Relaxed surfaces of Fe6CoGe (R-3m)

Miller indices refer to the conventional cell with roughly a = 4.0 Å, c = 20.0 Å. A slab's termination, or an adsorbate's site, needn't be the most stable one. Unless it was free, the lattice is the bulk crystal's, which may come from another functional.

A (11-20) slab with O added as an adsorbate (5 Co, 30 Fe, 5 Ge and 1 O atoms, net moment 84.8 μB), relaxed in RPBE with the first 24 atoms held:
41
Lattice="7.0735 0 0 2.3578 6.7147 0 0 0 22.3077" pbc="T T F"
Ge 4.716 3.357 5.61
Fe 2.361 1.705 5.848
Fe 7.04 2.424 5.814
Fe 2.391 4.29 5.814
Fe 7.071 5.01 5.848
Co 0 0 5.94
Fe 4.724 0.787 5.855
Fe 4.707 5.928 5.855
Fe 3.549 2.483 7.828
Ge 1.179 3.357 7.846
Fe 5.882 4.232 7.828
Co 3.537 0 7.862
Fe 1.194 0.804 7.857
Fe 5.893 1.698 7.874
Fe 3.538 5.017 7.874
Fe 8.237 5.91 7.857
Co 0 0 9.904
Fe 4.715 0.786 9.904
Fe 2.372 1.704 9.904
Fe 7.082 2.46 9.904
Ge 4.716 3.357 9.904
Fe 2.35 4.255 9.904
Fe 7.059 5.011 9.904
Fe 4.717 5.929 9.904
Fe 5.906 1.713 11.933
Ge 1.181 3.354 11.94
Fe 3.529 4.996 11.933
Co 5.896 6.712 11.924
Fe 1.202 0.793 11.959
Fe 3.546 2.459 11.989
Fe 5.89 4.251 11.99
Fe 8.232 5.916 11.96
Co 2.36 6.712 13.855
Fe 4.832 0.869 13.992
Fe 2.403 1.643 14.026
Fe 7.09 2.471 13.973
Fe 2.345 4.237 13.973
Fe 7.033 5.065 14.026
Fe 4.603 5.84 13.991
Ge 4.717 3.355 14.156
O 3.536 0 15.047

A (11-20) slab with O added as an adsorbate (5 Co, 30 Fe, 5 Ge and 1 O atoms, net moment 85 μB), relaxed in RPBE with the first 24 atoms held:
41
Lattice="7.0735 0 0 2.3578 6.7147 0 0 0 22.3077" pbc="T T F"
Ge 4.716 3.357 5.61
Fe 2.361 1.705 5.848
Fe 7.04 2.424 5.814
Fe 2.391 4.29 5.814
Fe 7.071 5.01 5.848
Co 0 0 5.94
Fe 4.724 0.787 5.855
Fe 4.707 5.928 5.855
Fe 3.549 2.483 7.828
Ge 1.179 3.357 7.846
Fe 5.882 4.232 7.828
Co 3.537 0 7.862
Fe 1.194 0.804 7.857
Fe 5.893 1.698 7.874
Fe 3.538 5.017 7.874
Fe 8.237 5.91 7.857
Co 0 0 9.904
Fe 4.715 0.786 9.904
Fe 2.372 1.704 9.904
Fe 7.082 2.46 9.904
Ge 4.716 3.357 9.904
Fe 2.35 4.255 9.904
Fe 7.059 5.011 9.904
Fe 4.717 5.929 9.904
Fe 5.878 1.693 11.938
Ge 1.18 3.356 11.912
Fe 3.555 5.02 11.937
Fe 1.19 0.815 11.964
Fe 3.531 2.481 11.986
Fe 5.901 4.232 11.988
Fe 8.242 5.899 11.964
Co 5.895 6.714 11.954
Co 0.001 0 13.862
Fe 4.696 0.78 13.952
Fe 2.339 1.738 14.013
Fe 6.964 2.379 14.036
Fe 2.463 4.334 14.033
Fe 7.092 4.975 14.019
Fe 4.735 5.937 13.951
Ge 4.711 3.358 14.139
O 8.234 3.383 15.038

A (11-20) slab (5 Co, 30 Fe and 5 Ge atoms, net moment 84.6 μB), relaxed in RPBE with the first 24 atoms held:
40
Lattice="7.0735 0 0 2.3578 6.7147 0 0 0 22.3077" pbc="T T F"
Ge 4.716 3.357 5.61
Fe 2.361 1.705 5.848
Fe 7.04 2.424 5.814
Fe 2.391 4.29 5.814
Fe 7.071 5.01 5.848
Co 0 0 5.94
Fe 4.724 0.787 5.855
Fe 4.707 5.928 5.855
Fe 3.549 2.483 7.828
Ge 1.179 3.357 7.846
Fe 5.882 4.232 7.828
Co 3.537 0 7.862
Fe 1.194 0.804 7.857
Fe 5.893 1.698 7.874
Fe 3.538 5.017 7.874
Fe 8.237 5.91 7.857
Co 0 0 9.904
Fe 4.715 0.786 9.904
Fe 2.372 1.704 9.904
Fe 7.082 2.46 9.904
Ge 4.716 3.357 9.904
Fe 2.35 4.255 9.904
Fe 7.059 5.011 9.904
Fe 4.717 5.929 9.904
Co 3.537 0 11.942
Fe 1.195 0.805 11.949
Fe 5.893 1.697 11.932
Fe 3.538 5.017 11.932
Fe 8.237 5.909 11.949
Fe 3.548 2.484 11.976
Ge 1.179 3.357 11.962
Fe 5.883 4.231 11.976
Co 0 0 13.862
Fe 4.724 0.785 13.949
Fe 4.707 5.93 13.949
Fe 2.361 1.707 13.952
Fe 7.04 2.425 13.993
Fe 2.391 4.29 13.993
Fe 7.07 5.008 13.952
Ge 4.716 3.357 14.189
